Relaxed structures from a DFT study of gaseous GaMe2(PH3); name: dimethyl(phosphine)gallium

They can include metastable forms and fragments. An ion may have rearranged or come apart. Learned potentials proposed many of the starting structures.

The neutral form of GaMe2(PH3) (2 C, 1 Ga, 9 H and 1 P atoms, doublet), relaxed in ωB97X-D3(BJ):
13
pbc="F F F"
Ga -0.766 -0.265 0.157
C 0.213 -1.943 0.609
H 0.359 -2.596 -0.266
H -0.359 -2.515 1.358
H 1.201 -1.718 1.045
C -0.747 1.285 1.412
H -1.08 2.219 0.934
H -1.424 1.085 2.258
H 0.264 1.445 1.824
P 0.447 0.592 -1.856
H 0.355 -0.318 -2.928
H 1.772 1.047 -2.111
H -0.236 1.68 -2.436

The cation of GaMe2(PH3) (2 C, 1 Ga, 9 H and 1 P atoms, charge +1, singlet), relaxed in ωB97X-D3(BJ):
13
pbc="F F F"
Ga -0.171 -0.172 0.488
C 0.196 -2.064 0.541
H -0.388 -2.585 -0.234
H -0.061 -2.487 1.522
H 1.264 -2.252 0.343
C -0.836 1.394 1.397
H -1.698 1.811 0.852
H -1.149 1.15 2.422
H -0.056 2.171 1.44
P 0.569 0.61 -1.783
H 0.528 -0.328 -2.829
H 1.909 1.037 -1.827
H -0.107 1.714 -2.332

The anion of GaMe2(PH3) (2 C, 1 Ga, 9 H and 1 P atoms, charge -1, singlet), relaxed in ωB97X-D3(BJ):
13
pbc="F F F"
Ga -1.051 -0.5 -0.013
C -0.012 -2.091 0.854
H -0.105 -3.048 0.309
H -0.414 -2.243 1.877
H 1.065 -1.852 0.963
C -0.412 0.951 1.363
H -0.649 1.992 1.071
H -0.941 0.746 2.316
H 0.673 0.884 1.575
P 0.608 0.905 -2.187
H -0.118 0.543 -3.345
H 1.558 1.701 -2.932
H -0.201 2.013 -1.852
